Relaxed structures from a DFT study of As on Ta's site in Ta2O5 (C2/c)

They can include metastable forms and reference structures, such as a clean host or a free molecule. Learned potentials proposed many of the starting structures, and made any amorphous part.

A periodic cell (AsO50Ta19), relaxed in DD-RSH-CAM:
70
Lattice="6.4114 -7.3006 0.0282 -7.7548 -2.4335 5.341 -5.068 -7.3006 -5.3974" pbc="T T T"
Ta -0.625 -13.421 -4.134
O -5.224 -6.665 -4.031
Ta -3.615 -11.008 -3.939
As -3.541 -6.042 -3.872
O -1.737 -14.932 -3.385
O -1.8 -10.058 -3.354
O 2.203 -11.965 -2.832
O -4.282 -9.518 -2.789
O -0.784 -12.433 -2.61
O -7.208 -9.999 -2.625
O -0.8 -7.539 -2.58
O -3.314 -6.911 -2.174
O -3.295 -11.89 -2.015
O 3.113 -9.414 -2.015
Ta -1.475 -10.977 -1.469
Ta -7.857 -8.521 -1.488
Ta -1.425 -6.055 -1.462
O 0.331 -10.348 -1.381
O -6.075 -7.862 -1.39
O -6.085 -12.751 -1.347
Ta 2.12 -10.98 -1.284
Ta -4.283 -8.496 -1.301
O 0.35 -5.412 -1.348
Ta -4.324 -13.478 -1.177
Ta 2.147 -6.068 -1.209
O -2.441 -14.285 -0.674
O -8.888 -11.815 -0.685
O -2.461 -9.399 -0.704
O -2.454 -4.536 -0.702
O 3.988 -6.969 -0.639
O -4.949 -9.958 -0.129
O 1.477 -7.542 -0.088
O -4.941 -5.124 -0.129
O -4.931 -14.896 -0.005
O 1.478 -2.659 -0.047
O -7.881 -14.347 0.06
O -1.485 -11.919 0.108
O -7.896 -9.477 0.067
O -1.511 -7.045 0.052
O -1.475 -2.173 0.096
O -3.965 -7.608 0.632
O -3.965 -2.771 0.616
O -3.965 -12.487 0.666
O -10.444 -9.942 0.688
O 2.483 -5.201 0.687
Ta -8.563 -10.935 1.215
Ta -2.132 -8.524 1.229
Ta -8.538 -6.094 1.188
Ta -2.128 -3.658 1.222
O -6.776 -11.576 1.317
O -0.337 -9.148 1.32
O -6.756 -6.74 1.316
O -0.346 -4.32 1.319
Ta -4.983 -10.937 1.403
Ta 1.461 -8.522 1.448
Ta -4.97 -6.077 1.425
O -9.602 -7.676 1.936
O -3.127 -10.061 1.987
O -3.143 -5.182 2.005
O -5.59 -9.481 2.586
O 0.804 -7.093 2.632
O -5.63 -4.615 2.601
O -2.155 -7.529 2.756
O -8.575 -5.156 2.755
O -4.626 -6.965 3.341
O -4.621 -2.119 3.333
Ta -2.814 -10.967 3.905
Ta -2.806 -6.059 3.924
O -1.037 -10.296 3.996
Ta -5.671 -3.618 4.133

A periodic cell (AsO50Ta19, charge -1, net moment 1 μB), relaxed in DD-RSH-CAM:
70
Lattice="6.4114 -7.3006 0.0282 -7.7548 -2.4335 5.341 -5.068 -7.3006 -5.3974" pbc="T T T"
Ta -0.781 -13.388 -4.145
O 1.042 -13.963 -4.05
Ta -3.616 -10.95 -3.955
As -3.825 -5.841 -3.947
O -1.774 -14.928 -3.376
O -1.789 -10.083 -3.381
O 2.09 -11.868 -2.845
O -4.258 -9.487 -2.814
O -0.811 -12.422 -2.598
O -7.205 -9.98 -2.643
O -0.824 -7.56 -2.605
O -3.291 -11.86 -2.017
O 3.131 -9.426 -1.998
O -3.288 -6.978 -1.861
Ta -7.852 -8.518 -1.481
Ta -1.496 -6.112 -1.475
O -6.056 -12.722 -1.379
Ta -1.452 -10.953 -1.444
O -6.078 -7.848 -1.393
O 0.35 -10.307 -1.349
Ta -4.292 -8.496 -1.268
O 0.332 -5.452 -1.332
Ta -4.282 -13.39 -1.228
Ta 2.124 -10.939 -1.206
Ta 2.098 -6.068 -1.234
O -8.825 -11.873 -0.758
O -2.472 -14.294 -0.662
O -2.448 -9.42 -0.685
O -2.461 -4.529 -0.682
O 3.965 -6.972 -0.647
O -5.057 -14.831 -0.097
O -4.937 -9.982 -0.113
O 1.482 -7.552 -0.081
O -4.928 -5.134 -0.137
O 1.461 -2.738 -0.131
O -7.897 -14.339 0.067
O -1.453 -11.918 0.082
O -7.827 -9.48 0.053
O -1.449 -7.046 0.118
O -1.472 -2.182 0.087
O -10.266 -10.203 0.506
O -3.966 -2.771 0.624
O -3.941 -12.499 0.665
O -3.956 -7.652 0.688
O 2.459 -5.207 0.686
Ta -8.591 -10.947 1.172
Ta -2.131 -8.519 1.229
Ta -8.534 -6.108 1.238
Ta -2.099 -3.67 1.221
O -6.751 -11.612 1.277
O -0.332 -9.185 1.333
O -6.738 -6.748 1.308
O -0.328 -4.318 1.343
Ta -5.002 -10.964 1.419
Ta -4.97 -6.082 1.438
Ta 1.434 -8.527 1.46
O -3.127 -10.059 2.017
O -3.095 -5.209 1.985
O -9.469 -7.556 2.051
O -5.622 -9.509 2.581
O 0.805 -7.071 2.623
O -5.571 -4.634 2.561
O -8.511 -5.074 2.746
O -2.119 -7.57 2.783
O -4.616 -6.993 3.333
O -4.61 -2.115 3.31
Ta -2.782 -10.931 3.909
Ta -2.767 -6.08 3.912
O -1.003 -10.281 4.03
Ta -5.638 -3.624 4.14

A periodic cell (AsO50Ta19, charge -2), relaxed in DD-RSH-CAM:
70
Lattice="6.4114 -7.3006 0.0282 -7.7548 -2.4335 5.341 -5.068 -7.3006 -5.3974" pbc="T T T"
O 0.933 -13.952 -4.119
Ta -0.821 -13.363 -4.145
As -3.84 -5.894 -4.004
Ta -3.631 -10.939 -3.94
O -1.786 -14.918 -3.363
O -1.777 -10.079 -3.387
O 2.042 -11.814 -2.867
O -4.242 -9.449 -2.816
O -0.807 -12.414 -2.578
O -7.208 -9.964 -2.638
O -0.823 -7.564 -2.607
O -3.29 -11.827 -2.022
O 3.148 -9.409 -1.993
O -3.255 -6.999 -1.727
Ta -7.85 -8.503 -1.47
Ta -1.503 -6.107 -1.47
O -6.066 -12.66 -1.413
Ta -1.452 -10.947 -1.445
O -6.072 -7.838 -1.38
Ta 2.115 -10.946 -1.259
O 0.338 -10.275 -1.332
O 0.338 -5.461 -1.292
Ta -4.315 -13.397 -1.218
Ta -4.285 -8.497 -1.24
Ta 2.098 -6.056 -1.238
O -8.802 -11.872 -0.796
O -2.44 -9.408 -0.667
O 3.948 -6.95 -0.659
O -2.467 -4.515 -0.684
O -2.472 -14.286 -0.646
O -4.918 -5.13 -0.157
O -5.129 -14.754 -0.145
O -4.924 -9.989 -0.103
O 1.492 -7.561 -0.087
O 1.463 -2.746 -0.138
O -7.929 -14.298 0.074
O -1.43 -11.891 0.089
O -7.813 -9.474 0.059
O -1.472 -2.159 0.085
O -1.411 -7.028 0.163
O -10.199 -10.272 0.461
O -3.926 -12.494 0.673
O -3.95 -7.66 0.719
O 2.419 -5.19 0.68
O -3.96 -2.757 0.654
Ta -8.561 -10.962 1.174
Ta -2.098 -8.498 1.225
Ta -8.511 -6.076 1.248
Ta -2.125 -3.646 1.217
O -6.72 -11.623 1.274
O -6.717 -6.735 1.297
O -0.343 -4.284 1.342
Ta -4.976 -10.958 1.436
O -0.318 -9.195 1.357
Ta -4.955 -6.076 1.421
Ta 1.449 -8.521 1.459
O -3.123 -10.039 2.023
O -3.088 -5.205 1.968
O -9.327 -7.496 2.142
O -5.557 -4.631 2.537
O -5.634 -9.5 2.574
O 0.813 -7.049 2.614
O -8.487 -5.019 2.744
O -2.108 -7.573 2.8
O -4.62 -6.982 3.327
O -4.606 -2.101 3.328
Ta -2.766 -10.898 3.914
Ta -2.755 -6.076 3.904
O -0.982 -10.265 4.047
Ta -5.619 -3.642 4.128

A periodic cell (AsO50Ta19, charge +1, net moment 1 μB), relaxed in DD-RSH-CAM:
70
Lattice="6.4114 -7.3006 0.0282 -7.7548 -2.4335 5.341 -5.068 -7.3006 -5.3974" pbc="T T T"
Ta -0.647 -13.412 -4.136
O -5.233 -6.626 -4.003
Ta -3.607 -11.011 -3.939
As -3.634 -5.879 -3.772
O -1.741 -14.942 -3.354
O -1.779 -10.063 -3.36
O 2.136 -11.86 -2.807
O -4.278 -9.506 -2.81
O -0.791 -12.422 -2.61
O -7.214 -10.018 -2.612
O -0.805 -7.553 -2.611
O -3.353 -6.871 -2.196
O -3.297 -11.88 -2.022
O 3.138 -9.395 -1.991
Ta -1.473 -10.976 -1.461
Ta -7.865 -8.535 -1.489
Ta -1.419 -6.06 -1.488
O -6.083 -12.762 -1.351
O 0.321 -10.311 -1.35
O -6.09 -7.893 -1.358
O 0.35 -5.417 -1.368
Ta -4.285 -8.504 -1.317
Ta -4.321 -13.465 -1.172
Ta 2.111 -10.908 -1.212
Ta 2.146 -6.072 -1.223
O -2.447 -14.295 -0.672
O -8.88 -11.832 -0.692
O -2.473 -9.401 -0.717
O -2.454 -4.538 -0.699
O 3.99 -6.974 -0.635
O -4.945 -9.971 -0.142
O 1.479 -7.541 -0.086
O -4.939 -5.127 -0.144
O -4.94 -14.88 0.034
O -1.51 -7.059 0.029
O 1.505 -2.6 -0.02
O -7.884 -14.352 0.058
O -1.475 -11.924 0.109
O -8.019 -9.509 0.081
O -1.457 -2.178 0.117
O -3.954 -7.632 0.609
O -3.953 -2.765 0.637
O -3.939 -12.489 0.659
O -10.497 -9.883 0.704
O 2.477 -5.195 0.675
Ta -8.434 -11.025 1.23
Ta -2.098 -8.531 1.211
Ta -8.517 -6.097 1.187
Ta -2.111 -3.675 1.23
O -6.699 -11.638 1.342
O -0.321 -9.165 1.316
O -6.751 -6.775 1.293
O -0.328 -4.329 1.312
Ta -4.902 -10.92 1.406
Ta -4.958 -6.13 1.375
Ta 1.46 -8.502 1.459
O -9.653 -7.661 1.945
O -3.11 -10.07 1.98
O -3.152 -5.197 1.993
O -5.662 -4.652 2.522
O -5.585 -9.484 2.572
O 0.801 -7.098 2.647
O -2.15 -7.54 2.739
O -8.567 -5.166 2.755
O -4.625 -6.972 3.324
O -4.637 -2.147 3.336
Ta -2.789 -10.973 3.929
Ta -2.8 -6.077 3.904
O -1.013 -10.314 3.98
Ta -5.657 -3.688 4.028
